Relaxed surfaces of H21Li21Pd16 (I4/mmm)

Miller indices refer to the conventional cell with roughly a = 3.0 Å, c = 128.9 Å. A slab's termination, or an adsorbate's site, needn't be the most stable one. Unless it was free, the lattice is the bulk crystal's, which may come from another functional.

A (112) slab (105 H, 105 Li and 80 Pd atoms), relaxed in r2SCAN with the first 108 atoms held:
290
Lattice="4.2206 0 0 0 64.3711 0 0 0 24.764" pbc="T T F"
Pd 2.11 15.396 10.442
Li 0 17.104 10.498
H 2.11 17.15 10.5
Pd 2.11 18.857 10.556
Li 0 20.395 10.606
H 2.11 20.566 10.612
H 0 22.449 10.674
Li 2.11 22.548 10.677
Pd 0 24.126 10.729
Li 2.11 25.659 10.779
H 0 25.811 10.784
H 2.11 27.661 10.845
Li 0 27.792 10.849
Pd 2.11 29.34 10.9
Li 0 30.879 10.95
H 2.11 31.021 10.955
H 0 32.866 11.015
Li 2.11 33.007 11.02
Pd 0 34.547 11.071
Li 2.11 36.095 11.121
H 0 36.226 11.126
H 2.11 38.075 11.186
Li 0 38.228 11.191
Pd 2.11 39.761 11.242
Li 0 41.339 11.293
H 2.11 41.438 11.297
H 0 43.321 11.358
Li 2.11 43.492 11.364
Pd 0 45.029 11.414
H 0 46.736 11.47
Li 2.11 46.783 11.472
Pd 0 48.491 11.528
H 0 50.225 11.585
Li 2.11 50.232 11.585
Pd 0 51.962 11.642
H 0 53.703 11.699
Li 2.11 53.694 11.699
Pd 0 55.431 11.756
H 0 57.163 11.812
Li 2.11 57.163 11.812
Pd 0 58.895 11.869
H 0 60.626 11.926
Li 2.11 60.628 11.926
Pd 0 62.36 11.983
H 0 64.094 12.04
Li 2.11 64.094 12.04
Pd 0 1.457 12.097
H 0 3.192 12.153
Li 2.11 3.189 12.153
Pd 0 4.923 12.21
H 0 6.655 12.267
Li 2.11 6.655 12.267
Pd 0 8.386 12.324
H 0 10.114 12.381
Li 2.11 10.124 12.381
Pd 0 11.856 12.438
H 0 13.593 12.495
Li 2.11 13.586 12.494
Pd 0 15.327 12.551
Li 2.11 17.035 12.608
H 0 17.081 12.609
Pd 0 18.788 12.665
Li 2.11 20.326 12.715
H 0 20.497 12.721
H 2.11 22.379 12.783
Li 0 22.478 12.786
Pd 2.11 24.057 12.838
Li 0 25.59 12.888
H 2.11 25.742 12.893
H 0 27.591 12.954
Li 2.11 27.723 12.958
Pd 0 29.271 13.009
Li 2.11 30.81 13.059
H 0 30.952 13.064
H 2.11 32.797 13.125
Li 0 32.938 13.129
Pd 2.11 34.477 13.18
Li 0 36.025 13.23
H 2.11 36.157 13.235
H 0 38.006 13.295
Li 2.11 38.159 13.3
Pd 0 39.691 13.351
Li 2.11 41.27 13.402
H 0 41.369 13.406
H 2.11 43.251 13.467
Li 0 43.422 13.473
Pd 2.11 44.96 13.523
Li 0 46.714 13.581
H 2.11 46.667 13.579
Pd 2.11 48.422 13.637
Li 0 50.163 13.694
H 2.11 50.156 13.694
Pd 2.11 51.892 13.751
Li 0 53.625 13.808
H 2.11 53.634 13.808
Pd 2.11 55.362 13.865
Li 0 57.093 13.921
H 2.11 57.094 13.921
Pd 2.11 58.826 13.978
Li 0 60.559 14.035
H 2.11 60.556 14.035
Pd 2.11 62.291 14.092
Li 0 64.025 14.149
H 2.11 64.025 14.149
Pd 2.11 1.388 14.206
Li 0 3.12 14.263
H 2.11 3.123 14.263
Pd 2.11 4.854 14.319
H 0 47.223 6.402
Li 2.11 44.149 6.901
Li 2.11 47.189 6.91
H 0 44.016 7.097
Pd 0 45.676 7.188
Pd 0 48.598 7.447
Li 2.11 50.359 7.404
H 0 53.817 7.535
Li 2.11 53.826 7.529
H 0 50.344 7.575
Pd 0 52.082 7.617
Li 2.11 57.291 7.628
Pd 0 55.552 7.707
H 0 57.289 7.654
Li 2.11 60.761 7.736
Pd 0 59.021 7.817
H 0 60.759 7.761
Pd 0 62.489 7.929
H 0 64.226 7.879
Li 2.11 64.227 7.855
Pd 0 1.585 8.044
H 0 3.321 7.99
Li 2.11 3.321 7.967
H 0 6.783 8.098
Li 2.11 6.788 8.077
Pd 0 5.05 8.156
H 0 10.245 8.228
Li 2.11 10.251 8.207
Pd 0 8.512 8.274
H 0 13.716 8.346
Li 2.11 13.697 8.31
H 0 17.168 8.334
Li 2.11 17.154 8.343
Pd 0 11.976 8.394
Li 2.11 20.468 8.431
Pd 0 15.438 8.455
Pd 0 18.882 8.498
H 0 20.566 8.46
H 2.11 22.495 8.495
Li 0 22.599 8.479
Pd 2.11 24.172 8.627
Li 0 25.738 8.556
H 2.11 25.853 8.598
Li 2.11 27.843 8.624
H 0 27.729 8.658
Li 2.11 30.966 8.723
Pd 0 29.403 8.793
H 0 31.082 8.767
H 2.11 32.947 8.829
Li 0 33.065 8.791
Li 0 36.189 8.898
H 2.11 36.299 8.94
Pd 2.11 34.62 8.965
H 0 38.169 8.989
Li 2.11 38.29 8.966
Pd 0 39.846 9.134
H 0 41.524 9.126
H 2.11 43.422 9.122
Li 0 43.601 9.053
Li 2.11 41.424 9.16
Pd 2.11 45.135 9.278
H 2.11 46.822 9.368
Li 0 46.877 9.416
Pd 2.11 48.551 9.459
Li 0 50.303 9.548
H 2.11 50.278 9.57
Pd 2.11 52.022 9.593
Li 0 53.762 9.639
H 2.11 53.759 9.65
Pd 2.11 55.496 9.697
Li 0 57.225 9.741
H 2.11 57.232 9.761
Pd 2.11 58.961 9.806
Li 0 60.694 9.853
H 2.11 60.694 9.872
Pd 2.11 62.425 9.92
Pd 2.11 1.522 10.035
Li 0 64.16 9.969
H 2.11 64.157 9.988
Li 0 3.254 10.083
H 2.11 3.255 10.102
Pd 2.11 4.987 10.147
Li 0 6.718 10.195
H 2.11 6.718 10.214
Pd 2.11 8.449 10.264
Li 0 10.186 10.313
H 2.11 10.178 10.333
Pd 2.11 11.921 10.381
Li 0 13.661 10.422
H 2.11 13.662 10.437
Li 0 6.578 14.349
H 2.11 6.581 14.335
Pd 2.11 8.314 14.387
Li 0 10.05 14.448
H 2.11 10.043 14.427
Pd 2.11 11.789 14.489
H 2.11 13.536 14.535
Li 0 13.523 14.557
Pd 2.11 15.268 14.621
Li 0 16.985 14.713
H 2.11 17.027 14.692
Pd 2.11 18.731 14.795
Li 0 20.257 14.868
H 2.11 20.435 14.881
H 0 22.29 14.97
Li 2.11 22.42 14.968
Pd 0 23.972 15.021
Li 2.11 25.492 15.096
H 0 25.657 15.094
H 2.11 27.499 15.159
Li 0 27.649 15.164
Pd 2.11 29.182 15.202
Li 0 30.706 15.272
H 2.11 30.863 15.267
H 0 32.702 15.326
Li 2.11 32.855 15.331
Pd 0 34.384 15.365
Li 2.11 35.919 15.433
H 0 36.066 15.422
H 2.11 37.944 15.474
Li 0 38.083 15.493
Pd 2.11 39.631 15.551
H 0 43.248 15.627
Li 2.11 43.375 15.566
Pd 0 44.928 15.591
Pd 0 48.373 15.642
Li 0 41.206 15.729
H 2.11 41.323 15.67
H 0 46.645 15.739
Li 2.11 46.665 15.726
Pd 0 51.834 15.733
H 0 50.093 15.777
Li 2.11 50.108 15.805
H 0 53.564 15.897
Li 2.11 53.561 15.921
Pd 0 55.3 15.85
H 0 57.03 16.02
Li 2.11 57.025 16.045
Pd 0 58.764 15.965
H 0 60.494 16.13
Pd 0 62.23 16.079
Pd 0 1.325 16.194
Li 2.11 60.491 16.155
H 0 63.96 16.243
Pd 0 4.79 16.301
Li 2.11 63.956 16.267
H 0 3.054 16.367
Li 2.11 3.05 16.387
Pd 0 8.251 16.379
H 0 6.515 16.453
Li 2.11 6.526 16.479
H 0 9.978 16.531
Pd 0 11.714 16.474
Li 2.11 9.982 16.551
H 0 13.446 16.625
Pd 0 15.169 16.623
Li 2.11 13.431 16.659
H 0 16.881 16.868
Li 2.11 16.862 16.861
Pd 0 18.598 16.853
Li 2.11 20.171 17.043
H 0 20.271 17.031
H 2.11 22.19 17.143
Pd 2.11 23.872 17.133
Li 0 22.293 17.155
Li 0 25.429 17.302
H 2.11 25.546 17.277
H 0 27.419 17.344
Pd 0 29.097 17.32
Li 2.11 27.533 17.371
Li 2.11 30.65 17.482
H 0 30.77 17.451
H 2.11 32.617 17.513
Li 0 32.742 17.542
Pd 2.11 34.293 17.479
Li 0 35.846 17.639
H 2.11 35.962 17.598
H 0 37.76 17.637
Li 2.11 37.907 17.691
Pd 0 39.439 17.674
Li 2.11 40.915 17.891
H 0 41.092 17.857

A (116) slab (105 H, 105 Li and 80 Pd atoms), relaxed in r2SCAN with the first 107 atoms held:
290
Lattice="4.2206 0 0 0 64.6472 0 0 0 24.716" pbc="T T F"
Pd 2.11 54.575 10.427
H 0 12.57 10.534
Li 2.11 12.563 10.534
Pd 0 33.572 10.481
Li 2.11 35.114 10.632
H 0 35.245 10.645
Li 0 56.298 10.596
H 2.11 56.299 10.596
Pd 0 14.297 10.704
H 2.11 37.086 10.826
Li 0 37.238 10.841
Pd 2.11 58.023 10.766
H 0 16.044 10.876
Li 2.11 15.997 10.872
Li 0 59.749 10.936
H 2.11 59.747 10.936
Pd 0 17.744 11.043
Pd 2.11 38.764 10.991
Li 0 40.336 11.146
Pd 2.11 61.474 11.106
Li 2.11 19.275 11.194
H 0 19.445 11.211
H 2.11 40.435 11.156
H 0 42.309 11.34
Li 0 63.201 11.276
H 2.11 63.201 11.276
Pd 2.11 0.28 11.446
H 2.11 21.319 11.395
Li 0 21.418 11.405
Li 2.11 42.479 11.357
Pd 0 44.01 11.508
Li 0 2.005 11.615
H 2.11 2.007 11.615
Pd 2.11 22.99 11.56
Li 0 24.516 11.71
H 2.11 24.668 11.725
H 0 45.71 11.675
Li 2.11 45.757 11.68
Pd 2.11 3.731 11.785
Pd 0 47.457 11.847
H 0 26.509 11.906
Li 2.11 26.64 11.919
Li 0 5.456 11.955
H 2.11 5.455 11.955
H 0 49.184 12.017
Li 2.11 49.191 12.017
Pd 2.11 7.179 12.124
Pd 0 28.182 12.071
Li 2.11 29.714 12.221
H 0 29.855 12.235
Pd 0 50.913 12.187
Li 0 8.909 12.295
H 2.11 8.9 12.294
H 2.11 31.692 12.416
Li 0 31.833 12.43
H 0 52.647 12.358
Li 2.11 52.638 12.357
Pd 2.11 10.634 12.464
Pd 0 54.368 12.527
Li 0 12.357 12.634
H 2.11 12.363 12.635
Pd 2.11 33.366 12.581
Li 0 34.907 12.732
H 2.11 35.038 12.745
H 0 56.092 12.697
Li 2.11 56.092 12.697
Pd 2.11 14.09 12.804
H 0 36.879 12.926
Li 2.11 37.031 12.941
Pd 0 57.817 12.866
Li 0 15.791 12.972
H 2.11 15.837 12.976
H 0 59.54 13.036
Li 2.11 59.543 13.036
Pd 2.11 17.537 13.144
Pd 0 38.557 13.092
Li 2.11 40.129 13.246
Pd 0 61.267 13.206
Li 0 19.068 13.294
H 2.11 19.238 13.311
H 0 40.228 13.256
H 2.11 42.102 13.44
H 0 62.994 13.376
Li 2.11 62.994 13.376
Pd 0 0.073 13.546
H 0 21.113 13.495
Li 2.11 21.211 13.505
Li 0 42.272 13.457
Pd 2.11 43.804 13.608
H 0 1.801 13.716
Li 2.11 1.798 13.715
Pd 0 22.783 13.66
Li 2.11 24.309 13.81
H 0 24.461 13.825
Li 0 45.55 13.78
H 2.11 45.503 13.775
Pd 0 3.524 13.885
Pd 2.11 47.251 13.947
H 2.11 26.302 14.006
Li 0 26.434 14.019
H 0 5.248 14.055
Li 2.11 5.249 14.055
Li 0 48.984 14.118
H 2.11 48.977 14.117
Pd 0 6.973 14.225
Pd 2.11 27.975 14.171
Pd 2.11 50.706 14.287
H 2.11 2.585 6.617
H 0 46.522 6.655
Li 0 22.066 6.947
Li 2.11 43.422 6.946
H 2.11 21.887 6.969
Li 0 2.536 7.09
H 0 43.273 7.133
Li 2.11 46.454 7.155
Pd 2.11 23.524 7.26
Li 0 25.054 7.345
Pd 0 44.924 7.333
H 2.11 25.198 7.407
Li 2.11 27.109 7.531
H 0 26.992 7.563
Pd 2.11 1.256 7.672
Pd 2.11 4.041 7.714
Li 0 5.799 7.758
Pd 0 28.649 7.798
Li 2.11 30.203 7.844
Pd 0 47.825 7.787
H 2.11 5.776 7.858
H 0 30.325 7.882
Li 2.11 49.585 7.854
H 0 49.559 8.025
Pd 2.11 7.517 8.097
Li 0 9.278 8.137
H 2.11 32.162 8.094
Li 0 32.288 8.072
H 2.11 9.258 8.162
Pd 0 51.29 8.174
H 0 53.026 8.195
Li 2.11 53.031 8.184
Pd 2.11 10.99 8.42
Li 0 12.723 8.445
Pd 2.11 33.818 8.363
Li 0 35.374 8.422
H 2.11 12.741 8.47
H 2.11 35.49 8.47
Pd 0 54.747 8.457
H 0 56.485 8.507
Li 2.11 56.491 8.482
H 0 37.333 8.642
Li 2.11 37.456 8.622
Pd 2.11 14.457 8.709
Li 0 16.173 8.731
H 2.11 16.193 8.726
Pd 0 58.202 8.786
Li 2.11 59.951 8.82
Pd 0 38.995 8.895
H 0 59.933 8.858
Pd 2.11 17.899 8.982
Li 2.11 40.564 9.025
H 0 40.669 8.998
Li 0 19.453 9.104
H 2.11 19.58 9.055
H 0 21.51 9.136
Li 2.11 21.632 9.085
H 2.11 42.558 9.119
Li 0 42.739 9.058
Pd 0 61.657 9.116
H 0 63.386 9.097
Li 2.11 63.39 9.152
Pd 0 0.466 9.355
Pd 0 23.191 9.367
Pd 2.11 44.255 9.383
Li 2.11 24.733 9.526
H 0 2.173 9.608
H 0 24.869 9.554
H 2.11 45.932 9.582
Li 0 45.981 9.635
Li 2.11 2.329 9.718
Pd 0 3.903 9.726
H 2.11 26.738 9.729
Li 0 26.888 9.729
Pd 2.11 47.652 9.789
H 0 5.632 9.925
Li 2.11 5.63 9.899
Pd 2.11 28.412 9.899
Li 0 29.933 10.042
Li 0 49.396 9.991
H 2.11 49.367 10.011
Pd 0 7.358 10.071
H 2.11 30.087 10.053
Pd 2.11 51.109 10.143
H 0 9.082 10.25
Li 2.11 9.092 10.228
H 0 31.904 10.266
Li 2.11 32.059 10.257
Li 0 52.847 10.295
H 2.11 52.842 10.299
Pd 0 10.828 10.405
H 0 8.706 14.353
Li 2.11 8.703 14.358
Li 0 29.489 14.394
H 2.11 29.643 14.385
Li 0 52.429 14.427
H 2.11 52.444 14.416
Pd 0 10.439 14.508
H 0 12.18 14.641
H 0 31.459 14.598
Li 2.11 31.614 14.609
Pd 2.11 54.165 14.576
Li 2.11 12.152 14.662
Li 0 55.89 14.747
H 2.11 55.89 14.729
Pd 0 33.135 14.752
Pd 0 13.896 14.862
Li 2.11 34.659 14.922
H 0 34.808 14.923
Pd 2.11 57.622 14.908
Li 2.11 15.567 15.019
H 0 15.617 15.069
H 2.11 36.676 15.096
Li 0 36.813 15.125
Li 0 59.345 15.084
H 2.11 59.355 15.074
Pd 0 17.294 15.269
Pd 2.11 38.354 15.284
Pd 2.11 61.083 15.266
H 2.11 62.851 15.425
H 0 18.992 15.531
H 2.11 40.035 15.514
Li 2.11 42.09 15.544
Li 0 62.793 15.503
Pd 2.11 64.57 15.54
Li 2.11 18.811 15.592
Li 0 20.986 15.626
Li 0 39.914 15.566
H 0 41.959 15.595
H 2.11 20.879 15.653
Pd 0 43.639 15.669
Li 0 1.609 15.849
Pd 2.11 22.553 15.756
H 2.11 1.62 15.91
Pd 2.11 3.348 15.878
H 0 45.342 15.93
Li 2.11 45.363 15.919
Pd 0 47.073 15.945
Li 0 24.092 16.029
H 2.11 24.215 16.009
H 2.11 5.067 16.131
Li 0 5.061 16.167
Pd 2.11 6.803 16.191
H 0 26.057 16.182
Li 2.11 26.174 16.229
H 0 48.781 16.197
Li 2.11 48.793 16.221
Pd 0 27.729 16.288
Pd 0 50.524 16.254
Li 0 8.52 16.465
H 2.11 8.526 16.456
Pd 2.11 10.262 16.479
H 0 52.24 16.512
Li 2.11 52.242 16.535
H 2.11 11.994 16.628
Li 2.11 29.26 16.579
H 0 29.386 16.558
Pd 0 53.974 16.555
Li 0 11.962 16.796
H 2.11 31.222 16.769
Li 0 31.344 16.807
H 0 55.695 16.817
Pd 2.11 13.724 16.867
Pd 2.11 32.897 16.853
Li 2.11 55.676 16.851
Pd 0 57.41 16.892
Li 0 34.438 17.12
H 2.11 34.554 17.089
H 0 36.348 17.243
H 0 59.1 17.218
Li 2.11 59.107 17.206
Pd 2.11 16.633 17.321
Li 2.11 36.493 17.306
Pd 0 60.826 17.266
Pd 0 38.022 17.391
Li 0 15.102 17.483
H 2.11 18.285 17.517
H 0 62.458 17.505
Li 2.11 62.522 17.508
Li 0 18.136 17.703
Li 2.11 39.481 17.702
H 0 39.659 17.682
H 2.11 15.034 17.99

A (112) slab (105 H, 105 Li and 80 Pd atoms), relaxed in r2SCAN with the first 109 atoms held:
290
Lattice="4.2206 0 0 0 64.3711 0 0 0 24.7697" pbc="T T F"
Li 0 20.395 10.437
H 2.11 20.566 10.442
H 0 22.449 10.504
Li 2.11 22.548 10.507
Pd 0 24.126 10.559
Li 2.11 25.659 10.609
H 0 25.811 10.614
H 2.11 27.661 10.675
Li 0 27.792 10.679
Pd 2.11 29.34 10.73
Li 0 30.879 10.781
H 2.11 31.021 10.785
H 0 32.866 10.846
Li 2.11 33.007 10.85
Pd 0 34.547 10.901
Li 2.11 36.095 10.952
H 0 36.226 10.956
H 2.11 38.075 11.017
Li 0 38.228 11.022
Pd 2.11 39.761 11.072
Li 0 41.339 11.124
H 2.11 41.438 11.127
H 0 43.321 11.189
Li 2.11 43.492 11.194
Pd 0 45.029 11.245
H 0 46.736 11.301
Li 2.11 46.783 11.302
Pd 0 48.491 11.358
H 0 50.225 11.415
Li 2.11 50.232 11.415
Pd 0 51.962 11.472
H 0 53.703 11.529
Li 2.11 53.694 11.529
Pd 0 55.431 11.586
H 0 57.163 11.643
Li 2.11 57.163 11.643
Pd 0 58.895 11.7
H 0 60.626 11.756
Li 2.11 60.628 11.756
Pd 0 62.36 11.813
Pd 0 1.457 11.927
H 0 64.094 11.87
Li 2.11 64.094 11.87
H 0 3.192 11.984
Li 2.11 3.189 11.984
Pd 0 4.923 12.041
H 0 6.655 12.097
Li 2.11 6.655 12.097
Pd 0 8.386 12.154
H 0 10.114 12.211
Li 2.11 10.124 12.211
Pd 0 11.856 12.268
H 0 13.593 12.325
Li 2.11 13.586 12.325
Pd 0 15.327 12.382
Li 2.11 17.035 12.438
H 0 17.081 12.439
Pd 0 18.788 12.495
Li 2.11 20.326 12.546
H 0 20.497 12.551
H 2.11 22.379 12.613
Li 0 22.478 12.616
Pd 2.11 24.057 12.668
Li 0 25.59 12.719
H 2.11 25.742 12.724
H 0 27.591 12.784
Li 2.11 27.723 12.789
Pd 0 29.271 12.839
Li 2.11 30.81 12.89
H 0 30.952 12.894
H 2.11 32.797 12.955
Li 0 32.938 12.96
Pd 2.11 34.477 13.01
Li 0 36.025 13.061
H 2.11 36.157 13.065
H 0 38.006 13.126
Li 2.11 38.159 13.131
Pd 0 39.691 13.181
Li 2.11 41.27 13.233
H 0 41.369 13.236
H 2.11 43.251 13.298
Li 0 43.422 13.303
Pd 2.11 44.96 13.354
Li 0 46.714 13.411
H 2.11 46.667 13.41
Pd 2.11 48.422 13.467
Li 0 50.163 13.525
H 2.11 50.156 13.524
Pd 2.11 51.892 13.581
Li 0 53.625 13.638
H 2.11 53.634 13.638
Pd 2.11 55.362 13.695
Li 0 57.093 13.752
H 2.11 57.094 13.752
Pd 2.11 58.826 13.809
Li 0 60.559 13.866
H 2.11 60.556 13.865
Pd 2.11 62.291 13.922
Pd 2.11 1.388 14.036
Li 0 64.025 13.979
H 2.11 64.025 13.979
Li 0 3.12 14.093
H 2.11 3.123 14.093
Pd 2.11 4.854 14.15
Li 0 6.586 14.207
H 2.11 6.585 14.207
Pd 2.11 8.317 14.263
H 2.11 10.045 14.32
Li 0 10.055 14.32
H 0 50.512 6.376
Li 2.11 50.489 6.845
Li 2.11 53.776 7.327
Pd 0 52.025 7.392
H 0 53.767 7.426
Pd 0 49.253 7.514
Pd 0 55.514 7.548
H 0 57.256 7.488
Li 2.11 57.268 7.461
Pd 0 58.997 7.647
H 0 60.739 7.595
Li 2.11 60.743 7.568
H 0 64.216 7.712
Li 2.11 64.216 7.686
H 0 3.316 7.82
Li 2.11 3.314 7.796
Pd 0 62.474 7.761
Pd 0 1.577 7.874
H 0 6.78 7.931
Li 2.11 6.785 7.908
Pd 0 5.045 7.987
Li 2.11 10.251 8.04
Pd 0 8.51 8.107
H 0 10.246 8.061
Pd 0 11.977 8.231
H 0 13.718 8.194
Li 2.11 13.705 8.159
Li 2.11 17.146 8.19
H 0 17.168 8.184
Pd 0 15.439 8.311
Pd 0 18.883 8.329
Li 2.11 20.47 8.257
H 0 20.566 8.282
H 2.11 22.495 8.326
Li 0 22.6 8.309
Li 0 25.739 8.386
H 2.11 25.853 8.429
Pd 2.11 24.172 8.457
H 0 27.729 8.489
Li 2.11 27.843 8.455
Pd 0 29.403 8.624
Li 2.11 30.966 8.553
H 0 31.082 8.599
Li 0 33.066 8.621
H 2.11 32.947 8.66
Li 0 36.189 8.728
Pd 2.11 34.62 8.795
H 2.11 36.299 8.771
H 0 38.171 8.832
Li 2.11 38.291 8.797
Li 2.11 41.431 8.924
Pd 0 39.846 8.974
H 0 41.527 8.958
H 2.11 43.435 9.036
Li 0 43.549 9.019
Li 0 46.846 9.14
H 2.11 46.825 9.077
Pd 2.11 45.117 9.175
Pd 2.11 48.557 9.248
H 2.11 50.259 9.387
Pd 2.11 52.003 9.405
Li 0 50.435 9.502
Li 0 53.743 9.475
H 2.11 53.745 9.504
Pd 2.11 55.477 9.527
Li 0 57.211 9.572
H 2.11 57.214 9.586
Pd 2.11 58.95 9.636
Li 0 60.681 9.681
H 2.11 60.683 9.7
Pd 2.11 62.418 9.75
Li 0 64.154 9.798
H 2.11 64.153 9.818
Pd 2.11 1.517 9.865
Li 0 3.25 9.913
H 2.11 3.251 9.931
Pd 2.11 4.984 9.977
Li 0 6.716 10.026
H 2.11 6.714 10.045
Pd 2.11 8.448 10.095
Li 0 10.184 10.145
H 2.11 10.177 10.164
Pd 2.11 11.921 10.216
Li 0 13.657 10.262
H 2.11 13.665 10.285
Pd 2.11 15.4 10.313
Li 0 17.119 10.339
H 2.11 17.157 10.355
Pd 2.11 18.863 10.381
Pd 2.11 11.79 14.334
Li 0 13.52 14.392
H 2.11 13.536 14.365
Pd 2.11 15.27 14.452
Li 0 16.988 14.543
H 2.11 17.028 14.523
Pd 2.11 18.734 14.625
Li 0 20.261 14.698
H 2.11 20.438 14.711
H 0 22.295 14.801
Li 2.11 22.425 14.8
Pd 0 23.978 14.852
Li 2.11 25.499 14.926
H 0 25.663 14.926
H 2.11 27.511 14.991
Li 0 27.66 14.998
Pd 2.11 29.195 15.035
Li 0 30.722 15.103
H 2.11 30.878 15.103
H 0 32.726 15.164
Li 2.11 32.881 15.174
Pd 0 34.409 15.206
Li 2.11 35.942 15.269
H 0 36.092 15.272
H 2.11 37.94 15.327
Li 0 38.102 15.336
Pd 2.11 39.627 15.361
Li 0 41.178 15.406
H 2.11 41.31 15.413
H 0 43.206 15.436
Li 2.11 43.354 15.447
Pd 0 44.906 15.488
H 0 46.643 15.507
Pd 0 48.38 15.465
Li 2.11 46.642 15.603
Li 2.11 50.106 15.642
Pd 0 51.833 15.575
H 0 50.099 15.695
H 0 53.568 15.714
Li 2.11 53.562 15.75
Pd 0 55.302 15.678
Pd 0 58.766 15.797
H 0 57.033 15.851
Li 2.11 57.026 15.876
Pd 0 62.23 15.909
Pd 0 1.325 16.024
H 0 60.495 15.963
Li 2.11 60.491 15.986
Pd 0 4.788 16.14
H 0 63.96 16.071
Li 2.11 63.955 16.097
H 0 3.053 16.197
Li 2.11 3.05 16.218
Pd 0 8.252 16.248
H 0 6.514 16.309
Li 2.11 6.519 16.333
Pd 0 11.721 16.327
H 0 9.981 16.405
Li 2.11 9.991 16.42
Li 2.11 13.439 16.494
H 0 13.454 16.455
Pd 0 15.176 16.453
H 0 16.888 16.701
Li 2.11 16.867 16.692
Pd 0 18.604 16.683
Li 2.11 20.177 16.872
H 0 20.277 16.86
H 2.11 22.199 16.973
Li 0 22.3 16.986
Pd 2.11 23.881 16.964
Li 0 25.44 17.131
H 2.11 25.557 17.109
H 0 27.439 17.175
Li 2.11 27.55 17.204
Pd 0 29.119 17.153
Li 2.11 30.676 17.313
H 0 30.793 17.287
H 2.11 32.667 17.349
Pd 2.11 34.347 17.324
Li 0 32.782 17.382
Li 0 35.908 17.477
H 2.11 36.021 17.456
H 0 37.902 17.511
Li 2.11 38.018 17.541
Pd 0 39.583 17.471
Li 2.11 41.163 17.593
H 0 41.259 17.583
H 2.11 43.133 17.572
Li 0 43.265 17.618
Pd 2.11 44.828 17.556
Li 0 46.532 17.644
H 2.11 46.479 17.662
